Relaxed surfaces of Ga2BiTe (P4/mmm)

Miller indices refer to the conventional cell with roughly a = 4.1 Å, c = 5.8 Å. A slab's termination, or an adsorbate's site, needn't be the most stable one. Unless it was free, the lattice is the bulk crystal's, which may come from another functional.

A (001) slab (3 Bi, 6 Ga and 3 Te atoms), relaxed in PBEsol with the first 4 atoms held:
12
Lattice="4.1418 0 0 0 4.1418 0 0 0 29.0409" pbc="T T F"
Bi 0 0 13.062
Ga 2.071 2.071 13.062
Ga 0 0 15.979
Te 2.071 2.071 15.979
Bi 0 0 7.12
Ga 2.071 2.071 7.453
Ga 0 0 9.989
Te 2.071 2.071 10.199
Bi 0 0 18.883
Ga 2.071 2.071 19.406
Ga 0 0 21.763
Te 2.071 2.071 22.226

A (110) slab (5 Bi, 10 Ga and 5 Te atoms), relaxed in PBEsol:
20
Lattice="5.8324 0 0 0 5.8574 0 0 0 26.1747" pbc="T T F"
Bi 2.916 0 7.059
Te 0 2.929 7.206
Ga 2.916 2.929 7.338
Ga 0 0 7.475
Ga 2.916 0 9.947
Ga 0 2.929 10.072
Te 0 0 10.207
Bi 2.916 2.929 10.237
Ga 0 0 13.087
Bi 2.916 0 13.087
Te 0 2.929 13.087
Ga 2.916 2.929 13.087
Bi 2.916 2.929 15.938
Te 0 0 15.968
Ga 0 2.929 16.102
Ga 2.916 0 16.228
Ga 0 0 18.7
Ga 2.916 2.929 18.837
Te 0 2.929 18.968
Bi 2.916 0 19.116

A (102) slab (14 Bi, 28 Ga and 14 Te atoms), relaxed in PBEsol with the first 28 atoms held:
56
Lattice="8.2836 0 0 0 10.1308 0 0 0 31.1511" pbc="T T F"
Te 2.071 1.664 11.999
Te 6.213 1.664 11.999
Ga 2.071 6.73 11.999
Ga 6.213 6.73 11.999
Bi 0 5.037 13.191
Bi 4.142 5.037 13.191
Ga 0 10.102 13.191
Ga 4.142 10.102 13.191
Ga 2.071 3.343 14.383
Ga 6.213 3.343 14.383
Te 2.071 8.409 14.383
Te 6.213 8.409 14.383
Bi 0 1.65 15.576
Bi 4.142 1.65 15.576
Ga 0 6.715 15.576
Ga 4.142 6.715 15.576
Te 2.071 5.022 16.768
Te 6.213 5.022 16.768
Ga 2.071 10.088 16.768
Ga 6.213 10.088 16.768
Ga 0 3.329 17.96
Ga 4.142 3.329 17.96
Bi 0 8.394 17.96
Bi 4.142 8.394 17.96
Te 2.071 1.636 19.152
Te 6.213 1.636 19.152
Ga 2.071 6.701 19.152
Ga 6.213 6.701 19.152
Te 2.071 8.27 7.043
Te 6.213 6.097 7.382
Ga 6.213 3.58 8.105
Bi 0.1 1.938 8.437
Bi 4.042 1.938 8.437
Ga 0.342 6.866 8.55
Ga 3.8 6.866 8.55
Te 2.071 4.887 9.264
Ga 2.071 9.925 9.427
Ga 6.213 0.378 9.548
Bi 4.296 8.5 10.715
Bi 8.129 8.5 10.715
Ga 0.065 3.213 10.958
Ga 4.077 3.213 10.958
Ga 4.207 0.087 20.193
Ga 8.219 0.087 20.193
Bi 0.154 4.931 20.436
Bi 3.988 4.931 20.436
Ga 2.071 2.922 21.603
Ga 6.213 3.506 21.724
Te 6.213 8.544 21.887
Ga 4.484 6.565 22.601
Ga 7.941 6.565 22.601
Bi 4.242 1.362 22.714
Bi 8.183 1.362 22.714
Ga 2.071 9.851 23.046
Te 2.071 7.334 23.769
Te 6.213 5.161 24.108

A (301) slab (16 Bi, 32 Ga and 16 Te atoms), relaxed in PBEsol with the first 20 atoms held:
64
Lattice="8.2836 0 0 0 17.9806 0 0 0 25.2077" pbc="T T F"
Ga 2.071 8.036 11.26
Ga 6.213 8.036 11.26
Ga 0 17.027 11.26
Ga 4.142 17.027 11.26
Bi 0 1.884 11.932
Bi 4.142 1.884 11.932
Te 2.071 10.874 11.932
Te 6.213 10.874 11.932
Ga 0 4.721 12.604
Ga 4.142 4.721 12.604
Ga 2.071 13.712 12.604
Ga 6.213 13.712 12.604
Bi 0 7.559 13.276
Bi 4.142 7.559 13.276
Te 2.071 16.55 13.276
Te 6.213 16.55 13.276
Ga 2.071 1.407 13.947
Ga 6.213 1.407 13.947
Ga 0 10.397 13.947
Ga 4.142 10.397 13.947
Bi 4.034 3.383 7.371
Te 2.06 16.673 7.437
Ga 2.128 9.22 7.459
Te 2.083 12.025 7.463
Te 6.096 12 7.519
Te 5.801 16.821 7.98
Ga 8.268 5.346 8.492
Ga 6.176 14.362 8.706
Ga 2.047 14.454 8.712
Bi 8.238 2.143 8.849
Ga 4.097 5.73 8.813
Ga 8.222 17.347 8.751
Ga 8.22 11.381 9.144
Bi 4.18 8.538 9.379
Bi 8.282 8.562 9.353
Ga 4.117 11.507 9.473
Ga 5.599 2.701 9.581
Ga 2.586 2.696 9.658
Bi 8.265 13.91 10.466
Te 1.987 5.244 10.586
Te 6.213 5.248 10.574
Bi 4.098 14.199 10.592
Te 2.071 4.195 14.634
Te 6.129 4.199 14.622
Bi 8.239 13.224 14.616
Bi 4.123 13.513 14.742
Ga 6.728 6.747 15.55
Ga 1.457 6.742 15.627
Ga 8.259 15.917 15.735
Bi 0.039 0.905 15.829
Bi 4.14 0.881 15.855
Ga 4.078 16.042 16.064
Ga 8.239 3.713 16.394
Bi 4.097 7.3 16.358
Ga 4.08 10.077 16.457
Ga 6.189 12.97 16.496
Ga 2.035 13.061 16.502
Ga 4.126 4.097 16.716
Te 1.659 10.602 17.228
Ga 6.27 0.223 17.749
Te 1.954 15.424 17.689
Te 6.225 15.398 17.745
Bi 8.176 6.06 17.836
Te 6.202 10.75 17.77

A (301) slab (8 Bi, 16 Ga and 8 Te atoms), relaxed in PBEsol with the first 10 atoms held:
32
Lattice="4.1418 0 0 0 17.9806 0 0 0 25.2077" pbc="T T F"
Ga 2.071 1.407 11.26
Ga 0 10.397 11.26
Te 2.071 4.244 11.932
Bi 0 13.235 11.932
Ga 2.071 7.082 12.604
Ga 0 16.073 12.604
Bi 0 0.93 13.276
Te 2.071 9.92 13.276
Ga 0 3.767 13.947
Ga 2.071 12.758 13.947
Te 2.071 5.611 7.446
Bi 0 13.917 7.858
Ga 2.071 3.009 7.954
Ga 0 16.56 8.744
Ga 2.071 8.074 8.83
Bi 0 1.558 9.095
Ga 0 4.905 9.428
Te 2.071 10.889 9.351
Ga 2.071 13.709 9.742
Te 2.071 16.559 10.601
Bi 0 7.561 10.68
Bi 0 6.709 14.637
Te 2.071 15.67 14.628
Ga 2.071 0.349 15.303
Ga 0 9.514 15.635
Bi 0 12.352 15.772
Ga 0 3.251 16.459
Ga 2.071 6.608 16.48
Ga 0 15.411 16.575
Bi 0 0.58 17.189
Te 2.071 9.057 17.448
Te 2.071 4.334 17.839

A (321) slab (20 Bi, 40 Ga and 20 Te atoms), relaxed in PBEsol with the first 28 atoms held:
80
Lattice="8.2659 0 0 4.0446 21.4787 0 0 0 25.7307" pbc="T T F"
Ga 2.04 8.36 11.175
Ga 6.173 8.36 11.175
Ga 4.062 19.1 11.175
Ga 8.195 19.1 11.175
Te 4.115 6.372 11.738
Bi 8.248 6.372 11.738
Bi 6.138 17.112 11.738
Te 10.271 17.112 11.738
Ga 2.058 4.384 12.302
Ga 6.191 4.384 12.302
Ga 4.08 15.123 12.302
Ga 8.213 15.123 12.302
Bi 4.133 2.396 12.865
Te 8.266 2.396 12.865
Te 6.155 13.135 12.865
Bi 10.288 13.135 12.865
Ga 2.075 0.408 13.429
Ga 6.208 0.408 13.429
Ga 4.098 11.147 13.429
Ga 8.231 11.147 13.429
Te 2.04 9.159 13.992
Bi 6.173 9.159 13.992
Bi 4.062 19.898 13.992
Te 8.195 19.898 13.992
Ga 4.115 7.171 14.556
Ga 8.248 7.171 14.556
Ga 6.138 17.91 14.556
Ga 10.271 17.91 14.556
Bi 9.983 10.927 6.374
Te 0.063 0.039 7.274
Bi 3.685 17.302 7.505
Ga 3.557 9.512 7.894
Ga 8.437 9.333 8.042
Te 2.004 7.341 8.285
Bi 6.015 7.897 8.342
Te 7.747 18.596 8.252
Ga 10.654 19.629 8.34
Ga 9.684 12.468 8.588
Ga 5.307 19.611 8.7
Ga 7.961 5.646 8.948
Ga 6.029 16.557 8.88
Ga 4.164 5.479 9.118
Te 6.211 3.521 9.187
Ga 10.392 15.914 9.285
Bi 7.933 14.532 9.351
Bi 1.902 3.624 9.489
Te 3.605 13.654 9.571
Ga 8.278 1.448 9.65
Ga 4.061 1.91 10.127
Ga 6.281 12.33 10.259
Bi 4.195 10.334 10.529
Te 8.643 10.664 10.479
Bi 10.123 21.231 10.593
Te 6.231 21.286 10.676
Te 3.969 15.724 15.055
Bi 8.343 15.779 15.138
Bi 1.96 5.197 15.202
Te 5.779 4.867 15.252
Ga 8.14 3.202 15.472
Ga 10.36 13.621 15.603
Ga 6.143 14.083 16.08
Te 2.55 1.877 16.159
Bi 4.253 11.907 16.242
Bi 6.488 0.999 16.379
Ga 8.073 21.096 16.446
Te 8.21 12.01 16.544
Ga 1.991 10.053 16.612
Ga 6.46 9.885 16.783
Ga 4.17 20.453 16.851
Ga 4.892 17.399 17.031
Ga 4.737 3.063 17.142
Bi 8.407 7.634 17.389
Te 4.151 8.191 17.445
Ga 7.812 17.381 17.39
Te 10.719 18.414 17.479
Ga 5.984 6.199 17.688
Ga 2.599 6.02 17.837
Bi 6.515 19.708 18.225
Te 6.092 15.492 18.457
Bi 4.438 4.605 19.357

A (321) slab (10 Bi, 20 Ga and 10 Te atoms), relaxed in PBEsol with the first 14 atoms held:
40
Lattice="8.2659 0 0 -2.1107 10.7393 0 0 0 25.7307" pbc="T T F"
Bi -0.018 6.372 11.175
Te 4.115 6.372 11.175
Ga 2.058 4.384 11.738
Ga 6.191 4.384 11.738
Te 0 2.396 12.302
Bi 4.133 2.396 12.302
Ga 2.075 0.408 12.865
Ga 6.208 0.408 12.865
Te 2.04 9.159 13.429
Bi 6.173 9.159 13.429
Ga -0.018 7.171 13.992
Ga 4.115 7.171 13.992
Bi 2.058 5.183 14.556
Te 6.191 5.183 14.556
Bi 6.045 6.662 7.08
Ga 4.354 8.798 7.639
Te 1.973 7.46 7.765
Ga -0.086 5.367 8.495
Ga 3.919 5.647 8.522
Bi 2.127 3.485 8.905
Te 6.241 3.384 8.955
Ga 4.034 1.465 9.603
Ga 0.001 1.643 9.732
Ga 6.197 8.011 9.827
Bi 4.093 10.357 9.932
Te -0.133 10.28 10.032
Ga 2.007 8.371 10.423
Ga -0.039 3.269 15.428
Bi 6.063 1.327 15.616
Ga 4.079 3.442 15.739
Te 1.999 1.164 15.913
Ga 2.151 9.869 16.062
Ga 5.905 9.961 16.083
Bi 0.006 8.053 16.722
Ga 6.077 6.149 17.09
Te 4.136 8.197 17.176
Ga 1.687 5.873 17.397
Ga 2 2.775 18.054
Te -0.351 4.093 18.173
Bi 3.982 4.65 18.454

A (103) slab (14 Bi, 28 Ga and 14 Te atoms), relaxed in PBEsol with the first 20 atoms held:
56
Lattice="8.2836 0 0 0 13.7261 0 0 0 26.7792" pbc="T T F"
Te 2.071 4.353 11.63
Te 6.213 4.353 11.63
Bi 0 11.216 11.63
Bi 4.142 11.216 11.63
Ga 0 2.478 12.51
Ga 4.142 2.478 12.51
Ga 2.071 9.341 12.51
Ga 6.213 9.341 12.51
Te 2.071 0.604 13.39
Te 6.213 0.604 13.39
Bi 0 7.467 13.39
Bi 4.142 7.467 13.39
Ga 2.071 5.592 14.27
Ga 6.213 5.592 14.27
Ga 0 12.455 14.27
Ga 4.142 12.455 14.27
Bi 0 3.717 15.149
Bi 4.142 3.717 15.149
Te 2.071 10.58 15.149
Te 6.213 10.58 15.149
Ga 7.798 13.441 7.469
Te 1.461 11.515 7.585
Bi 8.178 2.62 7.704
Bi 4.093 5.32 7.956
Te 5.6 11.864 7.951
Te 6.467 7.923 8.764
Ga 2.453 3.182 8.919
Ga 7.688 10.395 8.96
Ga 5.764 3.339 9.066
Ga 1.226 5.589 9.107
Ga 4.488 9.663 9.323
Te 2.196 8.318 9.812
Bi 4.123 1.172 9.913
Ga 2.199 12.613 9.975
Bi 0.172 0.883 10.2
Ga 4.012 6.23 10.635
Ga 7.771 6.52 10.769
Ga 6.143 13.117 10.864
Ga 2.001 1.816 15.915
Ga 3.629 8.413 16.01
Ga 8.154 8.703 16.145
Bi 4.314 0.324 16.579
Ga 6.341 2.32 16.804
Bi 8.265 0.035 16.866
Te 6.337 6.616 16.967
Ga 0.347 5.27 17.457
Ga 5.368 9.345 17.672
Ga 1.622 11.594 17.713
Ga 3.546 4.538 17.82
Ga 6.595 11.751 17.86
Te 2.325 7.01 18.015
Te 1.458 3.07 18.829
Bi 8.235 9.613 18.823
Bi 4.036 12.313 19.075
Te 5.603 3.418 19.194
Ga 3.657 1.492 19.31

A (103) slab (20 Bi, 40 Ga and 20 Te atoms), relaxed in PBEsol with the first 20 atoms held:
80
Lattice="8.2836 0 0 0 13.7261 0 0 0 32.0589" pbc="T T F"
Ga 2.071 5.592 14.27
Ga 6.213 5.592 14.27
Ga 0 12.455 14.27
Ga 4.142 12.455 14.27
Bi 0 3.717 15.149
Bi 4.142 3.717 15.149
Te 2.071 10.58 15.149
Te 6.213 10.58 15.149
Ga 2.071 1.843 16.029
Ga 6.213 1.843 16.029
Ga 0 8.706 16.029
Ga 4.142 8.706 16.029
Te 2.071 6.831 16.909
Te 6.213 6.831 16.909
Bi 0 13.694 16.909
Bi 4.142 13.694 16.909
Ga 0 4.956 17.789
Ga 4.142 4.956 17.789
Ga 2.071 11.82 17.789
Ga 6.213 11.82 17.789
Ga 7.889 13.315 7.483
Te 1.625 11.445 7.604
Bi 0.178 2.467 7.714
Bi 4.366 5.398 8.025
Te 5.752 11.585 7.951
Ga 2.672 3.244 8.938
Ga 6.033 3.321 8.856
Ga 1.147 5.442 8.873
Te 6.643 7.811 8.953
Ga 7.931 10.239 9
Te 2.315 8.129 9.504
Ga 4.649 9.529 9.564
Bi 4.375 1.207 9.834
Ga 2.368 12.859 9.805
Bi 0.155 0.786 10.271
Ga 6.148 12.781 10.499
Ga 4.034 6.083 10.701
Ga 7.996 6.264 10.85
Te 6.345 4.175 11.433
Te 2.101 4.228 11.513
Bi 3.872 11.286 11.632
Bi 8.224 11.075 11.661
Ga 2.067 9.102 12.129
Ga 4.084 2.285 12.486
Ga 8.241 2.438 12.624
Ga 6.182 9.37 12.577
Bi 4.21 7.427 13.205
Bi 0.05 7.462 13.322
Te 2.081 0.527 13.385
Te 6.221 0.55 13.42
Te 2.079 3.136 18.639
Te 6.223 3.159 18.674
Bi 4.192 9.95 18.737
Bi 0.068 9.985 18.854
Ga 4.1 1.247 19.435
Ga 2.04 8.042 19.482
Ga 8.226 1.4 19.573
Ga 6.209 8.31 19.93
Bi 8.014 6.125 20.427
Bi 4.082 6.337 20.397
Te 6.243 13.184 20.546
Te 2.203 13.237 20.626
Ga 3.854 11.147 21.209
Ga 8.176 11.329 21.358
Ga 2.006 4.63 21.559
Bi 4.297 2.899 21.787
Bi 0.233 2.478 22.225
Ga 6.51 4.553 22.254
Ga 0.507 7.883 22.495
Te 6.457 9.282 22.555
Ga 6.814 0.441 23.121
Ga 3.789 7.172 23.059
Te 2.501 9.601 23.106
Ga 1.891 0.365 23.203
Ga 5.289 11.97 23.186
Bi 0.225 12.013 24.033
Te 1.61 5.827 24.108
Bi 4.32 1.218 24.345
Te 5.767 5.967 24.455
Ga 3.747 4.097 24.576

A (211) slab (14 Bi, 28 Ga and 14 Te atoms), relaxed in PBEsol with the first 20 atoms held:
56
Lattice="7.1534 0 0 2.4389 15.8453 0 0 0 26.8176" pbc="T T F"
Ga 1.179 0.369 11.643
Ga 7.153 4.33 11.643
Ga 5.975 8.292 11.643
Ga 4.796 12.253 11.643
Bi 2.378 2.891 12.526
Te 1.199 6.852 12.526
Bi 7.174 10.814 12.526
Te 5.995 14.775 12.526
Ga 4.755 1.452 13.409
Ga 3.577 5.413 13.409
Ga 2.398 9.374 13.409
Ga 8.373 13.336 13.409
Bi 7.133 0.012 14.291
Te 5.954 3.974 14.291
Bi 4.776 7.935 14.291
Te 3.597 11.896 14.291
Ga 1.179 2.534 15.174
Ga 7.153 6.496 15.174
Ga 5.975 10.457 15.174
Ga 4.796 14.418 15.174
Bi 5.783 3.739 6.739
Te 8.786 15.366 7.213
Ga 4.362 10.383 8.061
Ga 7.17 1.89 8.206
Ga 6.645 5.763 8.357
Te 2.149 5.433 8.455
Ga 3.787 14.602 8.654
Bi 6.809 8.646 8.94
Te 5.822 12.722 8.893
Ga 4.257 3.527 9.03
Bi 2.558 1.238 9.249
Ga 7.327 15.163 9.595
Ga 8.212 11.092 9.753
Ga 1.958 7.532 10.037
Te 5.987 1.817 10.739
Bi 4.935 5.73 10.709
Te 3.493 9.648 10.725
Bi 2.311 13.504 10.752
Bi 2.332 5.075 15.94
Te 8.409 9.033 15.959
Te 3.577 1.107 16.051
Bi 7.916 13.19 16.452
Ga 2.686 11.22 16.795
Ga 4.672 3.776 16.971
Ga 3.722 7.712 17.038
Ga 9.464 15.235 17.343
Ga 5.31 13.223 17.39
Bi 6.867 2.073 17.677
Te 6.313 6.079 18
Bi 5.095 10.44 18
Ga 2.299 1.525 18.361
Ga 7.443 8.549 18.459
Ga 1.925 5.631 18.653
Te 4.244 14.85 19.227
Te 3.464 3.545 19.573
Bi 2.774 8.054 19.68

A (211) slab (20 Bi, 40 Ga and 20 Te atoms), relaxed in PBEsol with the first 20 atoms held:
80
Lattice="7.1534 0 0 2.4389 15.8453 0 0 0 32.1137" pbc="T T F"
Bi 7.133 0.012 14.291
Te 5.954 3.974 14.291
Bi 4.776 7.935 14.291
Te 3.597 11.896 14.291
Ga 1.179 2.534 15.174
Ga 7.153 6.496 15.174
Ga 5.975 10.457 15.174
Ga 4.796 14.418 15.174
Te 3.556 1.095 16.057
Bi 2.378 5.056 16.057
Te 8.352 9.018 16.057
Bi 7.174 12.979 16.057
Ga 4.755 3.617 16.94
Ga 3.577 7.578 16.94
Ga 2.398 11.54 16.94
Ga 8.373 15.501 16.94
Bi 7.133 2.178 17.822
Te 5.954 6.139 17.822
Bi 4.776 10.1 17.822
Te 3.597 14.062 17.822
Bi 6.181 3.934 6.526
Te 9.247 15.612 7.445
Te 2.535 6.28 7.968
Ga 7.015 5.916 8.157
Ga 7.342 2.245 8.359
Ga 4.218 4.216 8.388
Ga 3.085 11.598 8.696
Te 5.571 13.125 8.744
Bi 6.527 8.632 8.881
Bi 2.851 1.978 9.287
Ga 3.856 15.162 9.374
Ga 7.653 11.269 9.525
Ga 7.392 15.35 9.62
Ga 1.785 7.852 9.977
Bi 5.273 5.645 10.571
Te 6.107 1.871 10.79
Te 3.537 9.693 10.769
Bi 9.201 13.415 10.917
Ga 4.777 12.489 11.582
Ga 1.163 0.376 11.741
Ga 5.922 8.292 11.658
Ga 7.268 4.273 11.874
Bi 2.539 2.916 12.233
Te 1.321 6.86 12.468
Bi 7.048 10.821 12.479
Te 5.997 14.845 12.51
Ga 3.673 5.442 13.315
Ga 2.37 9.478 13.393
Ga 4.783 1.442 13.462
Ga 8.372 13.296 13.542
Ga 2.336 0.695 18.566
Ga 7.125 8.688 18.624
Ga 6 12.641 18.684
Ga 1.136 4.692 18.801
Te 3.585 3.195 19.5
Te 8.333 11.178 19.544
Bi 2.389 7.343 19.641
Bi 7.151 15.158 19.692
Ga 4.673 5.796 20.354
Ga 2.279 13.615 20.514
Ga 5.876 1.831 20.671
Ga 3.363 9.75 20.993
Te 1.207 0.448 21.194
Bi 4.734 12.291 21.239
Te 5.927 8.326 21.325
Bi 0.735 4.689 21.744
Ga 2.627 2.628 22.039
Ga 7.064 10.883 22.137
Ga 6.132 14.916 22.384
Ga 5.223 4.672 22.588
Ga 1.954 6.979 22.639
Te 8.613 13.375 23.318
Bi 4.969 1.969 23.468
Ga 4.55 8.835 23.569
Bi 1.833 9.506 23.644
Ga 0.124 0.032 23.666
Ga 4.236 12.906 23.932
Te 4.035 6.326 24.346
Te 5.735 10.796 24.836
Bi 5.036 15.364 24.929

A (211) slab (14 Bi, 28 Ga and 14 Te atoms), relaxed in PBEsol with the first 20 atoms held:
56
Lattice="8.2659 0 0 4.0799 13.7127 0 0 0 26.8176" pbc="T T F"
Ga 2.058 5.621 11.643
Ga 6.191 5.621 11.643
Ga 4.098 12.478 11.643
Ga 8.231 12.478 11.643
Bi 4.133 3.753 12.526
Te 8.266 3.753 12.526
Bi 6.173 10.609 12.526
Te 10.306 10.609 12.526
Ga 2.075 1.884 13.409
Ga 6.208 1.884 13.409
Ga 4.115 8.741 13.409
Ga 8.248 8.741 13.409
Bi 0.018 0.016 14.291
Te 4.151 0.016 14.291
Bi 2.058 6.872 14.291
Te 6.191 6.872 14.291
Ga 4.133 5.004 15.174
Ga 8.266 5.004 15.174
Ga 6.173 11.86 15.174
Ga 10.306 11.86 15.174
Bi 6.131 7.47 6.596
Te 0.522 0.768 7.098
Ga 7.918 6.08 8.209
Ga 4.443 6.132 8.382
Ga 11.122 12.811 8.444
Te 8.439 11.335 8.52
Ga 6.08 12.789 8.547
Ga 6.775 9.151 8.663
Te 6.19 4.143 9.02
Bi 2.022 4.588 8.985
Bi 4.474 10.646 9.399
Ga 8.43 2.258 9.469
Ga 4.014 2.557 9.896
Ga 10.165 9.444 10.011
Bi 6.154 0.635 10.684
Bi 8.067 7.598 10.655
Te 2.129 0.625 10.782
Te 4.041 7.436 10.791
Te 2.021 3.144 16.036
Te 4.19 10.046 16.027
Bi 6.263 3.134 16.133
Bi 8.429 9.884 16.163
Ga 6.331 8.038 16.807
Ga 8.402 1.212 16.921
Ga 3.986 1.511 17.348
Bi 3.756 6.836 17.418
Bi 6.209 12.893 17.832
Te 10.306 13.339 17.797
Ga 9.721 8.331 18.154
Ga 2.15 4.693 18.27
Te 8.057 6.147 18.297
Ga 5.375 4.671 18.374
Ga 3.788 11.35 18.435
Ga 8.579 11.402 18.608
Te 3.628 3.001 19.72
Bi 10.366 10.012 20.222

A (103) slab (7 Bi, 14 Ga and 7 Te atoms), relaxed in PBEsol with the first 10 atoms held:
28
Lattice="4.1418 0 0 0 13.7261 0 0 0 26.7792" pbc="T T F"
Bi 0 3.717 11.63
Te 2.071 10.58 11.63
Ga 2.071 1.843 12.51
Ga 0 8.706 12.51
Te 2.071 6.831 13.39
Bi 0 13.694 13.39
Ga 0 4.956 14.27
Ga 2.071 11.82 14.27
Te 2.071 3.082 15.149
Bi 0 9.945 15.149
Bi 0 10.516 7.692
Ga 2.071 12.421 7.693
Te 2.071 3.883 7.803
Ga 0 2.589 9.048
Ga 2.071 9.184 9.213
Te 2.071 0.444 9.76
Bi 0 7.285 9.983
Ga 2.071 5.226 10.177
Ga 0 12.147 10.25
Ga 0 1.203 15.926
Ga 2.071 7.802 15.94
Bi 0 5.827 17.241
Te 2.071 13.365 17.37
Ga 0 11.491 17.547
Ga 2.071 3.917 17.771
Ga 0 8.502 17.985
Bi 0 2.169 18.572
Te 2.071 9.801 19.154

A (103) slab (10 Bi, 20 Ga and 10 Te atoms), relaxed in PBEsol with the first 10 atoms held:
40
Lattice="4.1418 0 0 0 13.7261 0 0 0 32.0589" pbc="T T F"
Ga 0 4.956 14.27
Ga 2.071 11.82 14.27
Te 2.071 3.082 15.149
Bi 0 9.945 15.149
Ga 0 1.207 16.029
Ga 2.071 8.07 16.029
Bi 0 6.196 16.909
Te 2.071 13.059 16.909
Ga 2.071 4.321 17.789
Ga 0 11.184 17.789
Bi 0 10.287 7.317
Te 2.071 3.983 7.844
Ga 2.071 11.742 8.423
Ga 0 2.604 8.983
Ga 2.071 8.97 8.978
Te 2.071 0.444 9.51
Bi 0 7.174 9.998
Ga 2.071 5.195 10.284
Ga 0 12.539 10.82
Te 2.071 10.554 11.32
Bi 0 3.624 11.64
Ga 0 8.578 12.483
Ga 2.071 1.802 12.589
Te 2.071 6.839 13.44
Bi 0 13.652 13.38
Te 2.071 9.395 18.722
Bi 0 2.43 18.767
Ga 0 7.559 19.569
Ga 2.071 0.753 20.016
Te 2.071 5.689 20.359
Bi 0 12.449 20.513
Ga 0 3.886 21.274
Ga 2.071 10.366 21.306
Te 2.071 2.144 22.515
Bi 0 8.318 22.502
Ga 0 0.251 22.978
Ga 2.071 6.377 23.039
Ga 0 11.004 23.255
Bi 0 4.735 23.945
Te 2.071 12.297 24.463
